Relaxed structures: P4/mmm SrNb4O6(001) on R-3m Bi2Se3(0001)

5 cells of SrNb4O6(001) on 6 of Bi2Se3(0001), with [100] along [1-210]; the film is strained by +3.6% and −0.4% in the plane and −0.7% along its normal. The learned potential PET-MAD placed the film on the substrate, for up to three pairs of terminations. DFT then relaxed up to 6 Å on each side of the interface, with the rest of the substrate held and the rest of the film rigid, and the same atoms of each slab alone.

The interface (36 Bi, 40 Nb, 60 O, 54 Se and 10 Sr atoms), relaxed in r2SCAN+rVV10:
200
Lattice="4.1476 0 0 0 21.5513 0 0 0 57.6" pbc="T T F"
Se 0.008 0.007 7.132
Se 2.082 3.599 7.132
Se 0.008 7.19 7.132
Se 2.082 10.782 7.132
Se 0.008 14.374 7.132
Se 2.082 17.966 7.132
Bi 2.08 1.204 8.671
Bi 0.006 4.795 8.671
Bi 2.08 8.387 8.671
Bi 0.006 11.979 8.671
Bi 2.08 15.571 8.671
Bi 0.006 19.163 8.671
Se 0.005 2.398 10.607
Se 2.079 5.99 10.607
Se 0.005 9.582 10.607
Se 2.079 13.174 10.607
Se 0.005 16.766 10.607
Se 2.079 20.358 10.607
Bi 0 0 12.526
Bi 2.074 3.592 12.526
Bi 0 7.184 12.526
Bi 2.074 10.776 12.526
Bi 0 14.368 12.526
Bi 2.074 17.959 12.526
Se 2.074 1.197 14.085
Se 0 4.789 14.085
Se 2.074 8.381 14.085
Se 0 11.973 14.085
Se 2.074 15.565 14.085
Se 0 19.157 14.085
Se 0 2.395 16.832
Se 2.074 5.987 16.832
Se 0 9.578 16.832
Se 2.074 13.17 16.832
Se 0 16.762 16.832
Se 2.074 20.354 16.832
Bi 0 0 18.39
Bi 2.074 3.592 18.39
Bi 0 7.184 18.39
Bi 2.074 10.776 18.39
Bi 0 14.368 18.39
Bi 2.074 17.959 18.39
Se 2.074 1.197 20.326
Se 0 4.789 20.326
Se 2.074 8.381 20.326
Se 0 11.973 20.326
Se 2.074 15.565 20.326
Se 0 19.157 20.326
Bi 0 2.395 22.261
Bi 2.074 5.987 22.261
Bi 0 9.578 22.261
Bi 2.074 13.17 22.261
Bi 0 16.762 22.261
Bi 2.074 20.354 22.261
Se 0 0 23.82
Se 2.074 3.592 23.82
Se 0 7.184 23.82
Se 2.074 10.776 23.82
Se 0 14.368 23.82
Se 2.074 17.959 23.82
Se 2.074 1.197 26.567
Se 0 4.789 26.567
Se 2.074 8.381 26.567
Se 0 11.973 26.567
Se 2.074 15.565 26.567
Se 0 19.157 26.567
Bi 0 2.395 28.126
Bi 2.074 5.987 28.126
Bi 0 9.578 28.126
Bi 2.074 13.17 28.126
Bi 0 16.762 28.126
Bi 2.074 20.354 28.126
Se 2.097 10.767 30.102
Se 4.131 14.359 30.09
Se 4.126 0.034 30.169
Se 2.158 3.632 30.222
Se 0.003 7.188 30.184
Se 2.011 17.966 30.183
Bi 4.109 11.98 31.883
Bi 2.082 15.527 31.93
Bi 4.067 19.159 31.928
Bi 2.079 1.197 31.994
Bi 0.034 4.855 31.992
Bi 2.122 8.427 32.007
Se 4.125 16.741 33.443
Se 4.134 2.368 33.621
Se 4.124 9.679 33.579
Se 2.112 13.094 33.557
Se 1.953 20.353 33.634
Se 2.25 6.109 33.675
Sr 3.812 21.361 35.968
Sr 3.216 3.774 36.236
Sr 3.667 7.889 36.195
O 1.735 1.199 36.325
O 1.588 9.256 36.303
Sr 3.654 12.235 36.279
O 1.174 5.156 36.413
O 1.161 14.189 36.39
Sr 3.593 16.312 36.424
O 1.46 17.716 36.447
O 1.526 11.843 37.862
O 1.449 20.428 37.874
O 3.601 9.847 38.092
Nb 1.497 9.87 38.073
Nb 1.544 18.555 38.097
O 3.678 1.29 38.188
Nb 1.511 1.398 38.195
Nb 1.388 5.647 38.227
O 3.393 5.596 38.228
O 3.457 14.032 38.247
Nb 1.518 14.161 38.244
O 3.52 18.331 38.214
O 1.371 7.585 38.325
O 1.543 3.291 38.381
O 1.468 16.034 38.578
O 1.596 0.811 40.032
O 1.524 9.75 40.033
O 1.423 18.413 40.044
O 1.317 5.305 40.11
O 1.325 13.61 40.08
Sr 3.514 3.489 40.239
Sr 3.523 7.775 40.187
Sr 3.566 16.429 40.229
Sr 3.585 20.616 40.241
Sr 3.493 11.957 40.27
O 3.522 1.107 41.986
O 1.449 3.262 41.982
O 3.522 5.417 41.986
O 1.449 7.572 41.982
O 3.522 9.728 41.986
O 1.449 11.883 41.982
O 3.522 14.038 41.986
O 1.449 16.193 41.982
O 3.522 18.348 41.986
O 1.449 20.503 41.982
Nb 1.449 1.107 42.168
Nb 1.449 5.418 42.168
Nb 1.449 9.728 42.168
Nb 1.449 14.038 42.168
Nb 1.449 18.348 42.168
Nb 3.523 1.108 44.101
Nb 1.449 3.263 44.097
Nb 3.523 5.418 44.101
Nb 1.449 7.573 44.097
Nb 3.523 9.728 44.101
Nb 1.449 11.883 44.097
Nb 3.523 14.038 44.101
Nb 1.449 16.194 44.097
Nb 3.523 18.349 44.101
Nb 1.449 20.504 44.097
O 3.522 3.262 44.179
O 3.522 7.572 44.179
O 3.522 11.883 44.179
O 3.522 16.193 44.179
O 3.522 20.503 44.179
Nb 1.449 1.108 46.218
O 3.522 1.108 46.218
O 1.45 3.263 46.216
Nb 1.449 5.418 46.218
O 3.522 5.418 46.218
O 1.45 7.573 46.216
Nb 1.449 9.729 46.218
O 3.522 9.728 46.218
O 1.45 11.883 46.216
Nb 1.449 14.039 46.218
O 3.522 14.039 46.218
O 1.45 16.193 46.216
Nb 1.449 18.349 46.218
O 3.522 18.349 46.218
O 1.45 20.504 46.216
O 3.523 3.263 48.252
O 3.523 7.573 48.252
O 3.523 11.883 48.252
O 3.523 16.194 48.252
O 3.523 20.504 48.252
Nb 3.523 1.108 48.397
Nb 1.451 3.249 48.413
Nb 3.523 5.418 48.397
Nb 1.451 7.559 48.413
Nb 3.523 9.728 48.397
Nb 1.451 11.869 48.413
Nb 3.523 14.039 48.397
Nb 1.451 16.179 48.413
Nb 3.523 18.349 48.397
Nb 1.451 20.49 48.413
Nb 1.452 1.116 50.304
Nb 1.452 5.426 50.304
Nb 1.452 9.736 50.304
Nb 1.452 14.047 50.304
Nb 1.452 18.357 50.304
O 3.521 1.106 50.438
O 1.447 3.261 50.42
O 3.521 5.416 50.438
O 1.447 7.572 50.42
O 3.521 9.726 50.438
O 1.447 11.882 50.42
O 3.521 14.037 50.438
O 1.447 16.192 50.42
O 3.521 18.347 50.438
O 1.447 20.503 50.42

The strained slab of P4/mmm SrNb4O6(001) alone (40 Nb, 60 O and 10 Sr atoms), relaxed in r2SCAN+rVV10:
110
Lattice="4.1476 0 0 0 21.5513 0 0 0 28" pbc="T T F"
O 1.44 0.865 6.914
O 1.44 5.178 6.913
O 1.44 9.488 6.913
O 1.44 13.798 6.913
O 1.44 18.106 6.914
Sr 3.513 3.577 7.261
Sr 3.513 7.884 7.262
Sr 3.513 12.192 7.263
Sr 3.513 16.503 7.262
Sr 3.513 20.817 7.261
Nb 1.44 1.278 8.802
O 3.514 1.285 8.781
O 1.44 3.284 8.835
Nb 1.44 5.587 8.802
O 3.514 5.596 8.782
O 1.44 7.595 8.836
Nb 1.44 9.895 8.802
O 3.514 9.904 8.781
O 1.44 11.904 8.835
Nb 1.44 14.205 8.802
O 3.514 14.213 8.781
O 1.44 16.212 8.836
Nb 1.44 18.517 8.802
O 3.514 18.524 8.781
O 1.44 20.523 8.836
O 1.44 1.037 10.716
O 1.44 5.348 10.716
O 1.44 9.66 10.716
O 1.44 13.968 10.716
O 1.44 18.278 10.716
Sr 3.517 3.337 10.983
Sr 3.517 7.646 10.983
Sr 3.517 11.955 10.984
Sr 3.517 16.266 10.985
Sr 3.517 20.578 10.984
O 3.516 1.107 12.643
O 1.443 3.262 12.639
O 3.516 5.417 12.643
O 1.443 7.572 12.639
O 3.516 9.727 12.643
O 1.443 11.882 12.639
O 3.516 14.038 12.643
O 1.443 16.193 12.639
O 3.516 18.348 12.643
O 1.443 20.503 12.639
Nb 1.442 1.107 12.825
Nb 1.442 5.417 12.825
Nb 1.442 9.727 12.825
Nb 1.442 14.038 12.825
Nb 1.442 18.348 12.825
Nb 3.517 1.107 14.758
Nb 1.442 3.262 14.754
O 3.516 3.262 14.837
Nb 3.517 5.418 14.758
Nb 1.442 7.573 14.754
O 3.516 7.572 14.837
Nb 3.517 9.728 14.758
Nb 1.442 11.883 14.754
O 3.516 11.882 14.837
Nb 3.517 14.038 14.758
Nb 1.442 16.193 14.754
O 3.516 16.193 14.837
Nb 3.517 18.348 14.758
Nb 1.442 20.503 14.754
O 3.516 20.503 14.837
Nb 1.442 1.108 16.875
O 3.516 1.107 16.875
O 1.443 3.262 16.874
Nb 1.442 5.418 16.875
O 3.516 5.418 16.875
O 1.443 7.572 16.874
Nb 1.442 9.728 16.875
O 3.516 9.728 16.875
O 1.443 11.883 16.874
Nb 1.442 14.039 16.875
O 3.516 14.038 16.875
O 1.443 16.193 16.874
Nb 1.442 18.349 16.875
O 3.516 18.349 16.875
O 1.443 20.503 16.874
O 3.517 3.263 18.909
O 3.517 7.573 18.909
O 3.517 11.883 18.909
O 3.517 16.193 18.909
O 3.517 20.503 18.909
Nb 3.517 1.107 19.054
Nb 1.444 3.248 19.07
Nb 3.517 5.418 19.054
Nb 1.444 7.559 19.07
Nb 3.517 9.728 19.054
Nb 1.444 11.869 19.07
Nb 3.517 14.038 19.054
Nb 1.444 16.179 19.07
Nb 3.517 18.349 19.054
Nb 1.444 20.489 19.07
Nb 1.445 1.116 20.961
Nb 1.445 5.426 20.961
Nb 1.445 9.736 20.961
Nb 1.445 14.046 20.961
Nb 1.445 18.357 20.961
O 3.515 1.105 21.096
O 1.441 3.261 21.078
O 3.515 5.416 21.096
O 1.441 7.571 21.078
O 3.515 9.726 21.096
O 1.441 11.882 21.078
O 3.515 14.036 21.096
O 1.441 16.192 21.078
O 3.515 18.347 21.096
O 1.441 20.502 21.078

The interface (36 Bi, 40 Nb, 60 O, 54 Se and 10 Sr atoms), relaxed in r2SCAN+rVV10:
200
Lattice="4.1476 0 0 0 21.5513 0 0 0 57.6" pbc="T T F"
Se 0.008 0.007 7.139
Se 2.082 3.599 7.139
Se 0.008 7.19 7.139
Se 2.082 10.782 7.139
Se 0.008 14.374 7.139
Se 2.082 17.966 7.139
Bi 2.08 1.204 8.678
Bi 0.006 4.795 8.678
Bi 2.08 8.387 8.678
Bi 0.006 11.979 8.678
Bi 2.08 15.571 8.678
Bi 0.006 19.163 8.678
Se 0.005 2.398 10.614
Se 2.079 5.99 10.614
Se 0.005 9.582 10.614
Se 2.079 13.174 10.614
Se 0.005 16.766 10.614
Se 2.079 20.358 10.614
Bi 0 0 12.533
Bi 2.074 3.592 12.533
Bi 0 7.184 12.533
Bi 2.074 10.776 12.533
Bi 0 14.368 12.533
Bi 2.074 17.959 12.533
Se 2.074 1.197 14.092
Se 0 4.789 14.092
Se 2.074 8.381 14.092
Se 0 11.973 14.092
Se 2.074 15.565 14.092
Se 0 19.157 14.092
Se 0 2.395 16.838
Se 2.074 5.987 16.838
Se 0 9.578 16.838
Se 2.074 13.17 16.838
Se 0 16.762 16.838
Se 2.074 20.354 16.838
Bi 0 0 18.397
Bi 2.074 3.592 18.397
Bi 0 7.184 18.397
Bi 2.074 10.776 18.397
Bi 0 14.368 18.397
Bi 2.074 17.959 18.397
Se 2.074 1.197 20.333
Se 0 4.789 20.333
Se 2.074 8.381 20.333
Se 0 11.973 20.333
Se 2.074 15.565 20.333
Se 0 19.157 20.333
Bi 0 2.395 22.268
Bi 2.074 5.987 22.268
Bi 0 9.578 22.268
Bi 2.074 13.17 22.268
Bi 0 16.762 22.268
Bi 2.074 20.354 22.268
Se 0 0 23.827
Se 2.074 3.592 23.827
Se 0 7.184 23.827
Se 2.074 10.776 23.827
Se 0 14.368 23.827
Se 2.074 17.959 23.827
Se 2.074 1.197 26.573
Se 0 4.789 26.573
Se 2.074 8.381 26.573
Se 0 11.973 26.573
Se 2.074 15.565 26.573
Se 0 19.157 26.573
Bi 0 2.395 28.132
Bi 2.074 5.987 28.132
Bi 0 9.578 28.132
Bi 2.074 13.17 28.132
Bi 0 16.762 28.132
Bi 2.074 20.354 28.132
Se 0.027 0.025 30.008
Se 2.101 17.968 30.047
Se 1.997 3.602 30.075
Se 0.059 7.15 30.165
Se 1.974 10.766 30.195
Se 0.031 14.394 30.152
Bi 2.12 1.138 31.939
Bi 0.042 19.214 31.916
Bi 4.114 4.689 31.996
Bi 2.056 8.331 32.039
Bi 4.133 12.022 32.027
Bi 2.026 15.67 32.014
Se 2.125 20.351 33.497
Se 0.062 2.208 33.554
Se 1.903 5.852 33.59
Se 0.145 9.589 33.592
Se 1.865 13.321 33.604
Se 0.069 16.955 33.576
O 2.959 0.937 36.266
Nb 0.879 0.965 36.309
O 0.949 3.111 36.315
O 3.06 5.235 36.303
Nb 0.997 5.279 36.325
O 0.922 7.406 36.305
O 2.944 9.547 36.307
Nb 0.861 9.554 36.33
O 0.918 11.691 36.303
Nb 0.994 13.821 36.329
O 3.056 13.857 36.306
O 0.947 15.978 36.314
Nb 0.876 18.123 36.311
O 2.957 18.151 36.269
O 0.869 20.317 36.296
Nb 2.985 0.927 38.282
Nb 0.926 3.069 38.3
Nb 3.006 5.24 38.307
Nb 0.926 7.385 38.304
Nb 2.991 9.547 38.31
Nb 0.923 11.704 38.305
Nb 3.004 13.853 38.309
Nb 0.926 16.02 38.303
Nb 2.983 18.166 38.283
Nb 0.9 20.323 38.271
O 3.001 3.082 38.423
O 2.999 7.393 38.43
O 2.997 11.7 38.431
O 3 16.01 38.424
O 2.973 20.322 38.404
Nb 0.913 0.918 40.446
O 2.987 0.922 40.45
Nb 0.912 18.17 40.446
O 2.987 18.171 40.45
O 0.922 3.078 40.466
Nb 0.93 5.233 40.451
O 3.002 5.233 40.459
O 0.921 7.39 40.465
Nb 0.914 9.544 40.453
O 2.989 9.547 40.461
O 0.92 11.7 40.465
Nb 0.929 13.855 40.451
O 3.002 13.86 40.46
O 0.921 16.012 40.466
O 0.912 20.321 40.459
O 2.992 3.081 42.479
O 2.992 7.392 42.479
O 2.992 11.702 42.479
O 2.992 16.012 42.479
O 2.992 20.322 42.479
Nb 2.993 0.927 42.558
Nb 0.919 3.082 42.559
Nb 2.993 5.237 42.558
Nb 0.919 7.392 42.559
Nb 2.993 9.547 42.558
Nb 0.919 11.703 42.559
Nb 2.993 13.858 42.558
Nb 0.919 16.013 42.559
Nb 2.993 18.168 42.558
Nb 0.919 20.323 42.559
Nb 0.919 0.926 44.489
Nb 0.919 5.237 44.489
Nb 0.919 9.547 44.489
Nb 0.919 13.857 44.489
Nb 0.919 18.167 44.489
O 2.992 0.927 44.673
O 0.92 3.082 44.675
O 2.992 5.237 44.673
O 0.92 7.392 44.675
O 2.992 9.547 44.673
O 0.92 11.703 44.675
O 2.992 13.858 44.673
O 0.92 16.013 44.675
O 2.992 18.168 44.673
O 0.92 20.323 44.675
Sr 2.988 3.164 46.349
Sr 2.988 7.474 46.349
Sr 2.988 11.785 46.349
Sr 2.988 16.095 46.349
Sr 2.988 20.405 46.349
O 0.916 0.845 46.595
O 0.916 5.156 46.595
O 0.916 9.466 46.595
O 0.916 13.776 46.595
O 0.916 18.087 46.595
Nb 0.913 1.078 48.512
O 2.987 1.099 48.529
O 0.913 3.104 48.484
Nb 0.913 5.388 48.512
O 2.987 5.41 48.529
O 0.913 7.414 48.484
Nb 0.913 9.698 48.512
O 2.987 9.72 48.529
O 0.913 11.724 48.484
Nb 0.913 14.009 48.512
O 2.987 14.03 48.529
O 0.913 16.035 48.484
Nb 0.913 18.319 48.512
O 2.987 18.341 48.529
O 0.913 20.345 48.484
Sr 2.993 3.408 50.079
Sr 2.993 7.718 50.079
Sr 2.993 12.028 50.079
Sr 2.993 16.338 50.079
Sr 2.993 20.649 50.079
O 0.912 0.657 50.408
O 0.912 4.968 50.408
O 0.912 9.278 50.408
O 0.912 13.588 50.408
O 0.912 17.898 50.408

The strained slab of P4/mmm SrNb4O6(001) alone (40 Nb, 60 O and 10 Sr atoms), relaxed in r2SCAN+rVV10:
110
Lattice="4.1476 0 0 0 21.5513 0 0 0 28" pbc="T T F"
O 2.992 0.921 6.956
O 0.918 3.076 6.981
O 2.992 5.232 6.957
O 0.917 7.386 6.981
O 2.992 9.542 6.957
O 0.918 11.696 6.981
O 2.992 13.852 6.956
O 0.918 16.007 6.981
O 2.992 18.163 6.957
O 0.918 20.317 6.981
Nb 0.918 0.922 7.074
Nb 0.918 5.233 7.075
Nb 0.918 9.543 7.074
Nb 0.918 13.853 7.074
Nb 0.918 18.163 7.075
Nb 2.992 0.921 8.984
Nb 0.918 3.075 8.989
Nb 2.992 5.232 8.984
Nb 0.918 7.388 8.989
Nb 2.992 9.542 8.984
Nb 0.918 11.697 8.988
Nb 2.992 13.852 8.984
Nb 0.918 16.006 8.989
Nb 2.992 18.162 8.984
Nb 0.918 20.319 8.988
O 2.992 3.076 9.111
O 2.992 7.386 9.111
O 2.992 11.697 9.111
O 2.992 16.006 9.111
O 2.992 20.317 9.111
Nb 0.918 0.919 11.145
O 2.992 0.921 11.138
O 0.918 3.075 11.149
Nb 0.918 5.229 11.146
O 2.992 5.232 11.138
O 0.918 7.385 11.149
Nb 0.918 9.54 11.146
O 2.992 9.542 11.138
O 0.918 11.695 11.149
Nb 0.918 13.85 11.145
O 2.992 13.852 11.138
O 0.918 16.005 11.149
Nb 0.918 18.16 11.146
O 2.992 18.163 11.138
O 0.918 20.316 11.149
Nb 2.992 0.922 13.245
Nb 0.918 3.077 13.246
O 2.991 3.076 13.166
Nb 2.992 5.232 13.245
Nb 0.918 7.387 13.246
O 2.991 7.387 13.166
Nb 2.992 9.542 13.245
Nb 0.918 11.698 13.246
O 2.991 11.697 13.166
Nb 2.992 13.853 13.245
Nb 0.918 16.008 13.246
O 2.991 16.007 13.166
Nb 2.992 18.163 13.245
Nb 0.918 20.318 13.246
O 2.991 20.317 13.166
Nb 0.918 0.921 15.176
Nb 0.918 5.232 15.176
Nb 0.918 9.542 15.176
Nb 0.918 13.852 15.176
Nb 0.918 18.162 15.176
O 2.991 0.922 15.359
O 0.919 3.077 15.362
O 2.991 5.232 15.359
O 0.919 7.387 15.362
O 2.991 9.542 15.359
O 0.919 11.698 15.362
O 2.991 13.853 15.359
O 0.919 16.008 15.362
O 2.991 18.163 15.359
O 0.919 20.318 15.362
Sr 2.987 3.159 17.036
Sr 2.987 7.469 17.036
Sr 2.987 11.78 17.036
Sr 2.987 16.09 17.036
Sr 2.987 20.4 17.036
O 0.916 0.84 17.282
O 0.916 5.151 17.282
O 0.916 9.461 17.282
O 0.916 13.771 17.282
O 0.916 18.081 17.282
Nb 0.912 1.073 19.199
O 2.986 1.095 19.216
O 0.912 3.099 19.171
Nb 0.912 5.383 19.199
O 2.986 5.405 19.216
O 0.912 7.409 19.171
Nb 0.912 9.693 19.199
O 2.986 9.715 19.216
O 0.912 11.72 19.171
Nb 0.912 14.004 19.199
O 2.986 14.025 19.216
O 0.912 16.03 19.171
Nb 0.912 18.314 19.199
O 2.986 18.336 19.216
O 0.912 20.34 19.171
Sr 2.992 3.403 20.766
Sr 2.992 7.713 20.766
Sr 2.992 12.023 20.766
Sr 2.992 16.333 20.766
Sr 2.992 20.644 20.766
O 0.911 0.652 21.095
O 0.911 4.963 21.095
O 0.911 9.273 21.095
O 0.911 13.583 21.095
O 0.911 17.893 21.095
